Relaxed structures: I4/mmm HfH2(101) on I4/mmm ZrH2(101)

1 cell of HfH2(101) on 1 of ZrH2(101), with [1-1-1] along [11-1]; the film is strained by +2.5% and +1.7% in the plane and −1.9% along its normal. The learned potential PET-MAD placed the film on the substrate, for up to three pairs of terminations. DFT then relaxed up to 6 Å on each side of the interface, with the rest of the substrate held and the rest of the film rigid, and the same atoms of each slab alone.

The interface (16 H, 4 Hf and 4 Zr atoms), relaxed in r2SCAN+rVV10:
24
Lattice="3.33 0 0 -1.4823 2.9819 0 0 0 33.6" pbc="T T F"
H 0.93 1.489 6.521
Zr -0.703 2.496 7.385
H 2.429 0.552 8.045
H -0.929 2.634 9.414
Zr 2.21 0.69 10.171
H 0.546 1.721 10.854
H 2.045 0.792 12.233
Zr 0.378 1.825 12.924
H -1.28 2.852 13.618
H 0.239 1.912 14.994
Zr -1.42 2.939 15.681
H 1.731 0.987 16.373
H 3.237 0.056 17.759
Hf 1.584 1.08 18.391
H -0.076 2.109 19.018
H 1.383 1.208 20.401
Hf -0.278 2.237 21.039
H 2.862 0.291 21.658
H -0.541 2.404 23.038
Hf 2.608 0.451 23.659
H 0.943 1.486 24.349
H 2.38 0.594 25.723
Hf 0.703 1.634 26.337
H -0.923 2.642 27.105

The slab of I4/mmm ZrH2(101) alone (8 H and 4 Zr atoms), relaxed in r2SCAN+rVV10:
12
Lattice="3.33 0 0 -1.4823 2.9819 0 0 0 23.04" pbc="T T F"
H 0.93 1.489 6.518
Zr -0.703 2.496 7.382
H 2.429 0.552 8.042
H -0.929 2.634 9.411
Zr 2.21 0.69 10.168
H 0.546 1.721 10.85
H 1.967 0.842 12.219
Zr 0.293 1.88 12.911
H -1.399 2.929 13.647
H 0.026 2.047 15.026
Zr 3.156 0.107 15.651
H 1.531 1.115 16.516

The strained slab of I4/mmm HfH2(101) alone (8 H and 4 Hf atoms), relaxed in r2SCAN+rVV10:
12
Lattice="3.33 0 0 -1.4823 2.9819 0 0 0 23.04" pbc="T T F"
H -1.241 2.791 6.76
Hf 1.96 0.808 7.59
H 0.269 1.857 8.144
H 1.661 1.015 9.534
Hf -0.04 2.073 10.203
H 3.103 0.126 10.836
H -0.306 2.263 12.207
Hf 2.844 0.311 12.829
H 1.178 1.346 13.519
H 2.616 0.453 14.892
Hf 0.938 1.494 15.507
H -0.688 2.502 16.275
